Relaxed crystal structures

NiW2O6 (P42/mnm), relaxed in r2SCAN+U:
{"group": "P4_2/mnm", "cell": {"a": 4.704, "c": 8.75}, "sites": [["Ni", "2a", 0, 0, 0], ["W", "4e", 0, 0, 0.35], ["O", "4f", 0.283, 0.283, 0], ["O", "8j", 0.2828, 0.2828, 0.3231]]}

Ni2SiO4 (P63mc), relaxed in r2SCAN+U:
{"group": "P6_3mc", "cell": {"a": 5.776, "c": 9.4}, "sites": [["Ni", "6c", 0.1712, 0.8288, 0.7], ["Ni", "2b", "1/3", "2/3", 0.434], ["Si", "2b", "1/3", "2/3", 0.0146], ["Si", "2a", 0, 0, 0.4129], ["O", "2a", 0, 0, 0.0836], ["O", "2b", "1/3", "2/3", 0.8371], ["O", "6c", 0.1489, 0.8511, 0.3378], ["O", "6c", 0.5089, 0.4911, 0.5712]]}

NiAl2GeO6 (R3), relaxed in r2SCAN+U:
{"group": "R3", "cell": {"a": 4.858, "c": 13.218}, "sites": [["Ni", "3a", 0, 0, 0.357], ["Ge", "3a", 0, 0, 0.1521], ["Al", "3a", 0, 0, 0.6486], ["Al", "3a", 0, 0, 0.8521], ["O", "9b", 0.3126, -0.0054, 0.2475], ["O", "9b", 0.6914, 0.9712, 0.7534]]}

NiMnAl2O6 (R3), relaxed in r2SCAN+U:
{"group": "R3", "cell": {"a": 4.859, "c": 13.18}, "sites": [["Ni", "3a", 0, 0, 0.354], ["Al", "3a", 0, 0, 0.1501], ["Mn", "3a", 0, 0, 0.653], ["Al", "3a", 0, 0, 0.852], ["O", "9b", 0.3128, -0.0073, 0.2458], ["O", "9b", 0.6934, 0.9752, 0.7518]]}

NiAl2TiO6 (R3), relaxed in r2SCAN+U:
{"group": "R3", "cell": {"a": 4.889, "c": 13.456}, "sites": [["Ni", "3a", 0, 0, 0.354], ["Al", "3a", 0, 0, 0.1475], ["Ti", "3a", 0, 0, 0.6439], ["Al", "3a", 0, 0, 0.845], ["O", "9b", 0.3168, 0.0016, 0.2437], ["O", "9b", 0.689, 0.9741, 0.7517]]}

NiAl2TiO6 (R3), relaxed in r2SCAN:
{"group": "R3", "cell": {"a": 4.875, "c": 13.465}, "sites": [["Ni", "3a", 0, 0, 0.354], ["Al", "3a", 0, 0, 0.1487], ["Ti", "3a", 0, 0, 0.6453], ["Al", "3a", 0, 0, 0.8458], ["O", "9b", 0.3172, 0.0018, 0.2448], ["O", "9b", 0.6885, 0.9753, 0.7528]]}

NiCr2GeO6 (R3), relaxed in r2SCAN:
{"group": "R3", "cell": {"a": 4.954, "c": 13.469}, "sites": [["Ni", "3a", 0, 0, 0.354], ["Cr", "3a", 0, 0, 0.154], ["Ge", "3a", 0, 0, 0.6508], ["Cr", "3a", 0, 0, 0.8505], ["O", "9b", 0.3079, -0.0184, 0.2513], ["O", "9b", 0.6985, 0.9845, 0.7498]]}

NiCr2GeO6 (R3), relaxed in r2SCAN+U:
{"group": "R3", "cell": {"a": 4.972, "c": 13.464}, "sites": [["Ni", "3a", 0, 0, 0.354], ["Cr", "3a", 0, 0, 0.153], ["Ge", "3a", 0, 0, 0.6496], ["Cr", "3a", 0, 0, 0.8496], ["O", "9b", 0.307, -0.0196, 0.2504], ["O", "9b", 0.6992, 0.9831, 0.7489]]}

NiMnCr2O6 (R3), relaxed in r2SCAN+U:
{"group": "R3", "cell": {"a": 4.979, "c": 13.435}, "sites": [["Ni", "3a", 0, 0, 0.354], ["Cr", "3a", 0, 0, 0.1517], ["Mn", "3a", 0, 0, 0.6512], ["Cr", "3a", 0, 0, 0.8502], ["O", "9b", 0.3066, -0.0117, 0.2493], ["O", "9b", 0.6978, 0.984, 0.7509]]}

NiCr2GeO6 (Pnma), relaxed in r2SCAN+U:
{"group": "Pbnm", "cell": {"a": 4.808, "b": 10.098, "c": 8.688}, "sites": [["Cr", "8d", 1.0021, 0.6209, 0.4304], ["Ni", "4c", 0.9693, 0.9111, 0.25], ["Ge", "4c", 0.4379, 0.7267, 0.25], ["O", "4c", 0.7974, 0.7161, 0.25], ["O", "4c", 0.2641, 0.5695, 0.25], ["O", "8d", 0.2594, 0.7928, 0.0894], ["O", "8d", 0.7136, 0.9655, 0.0837]]}
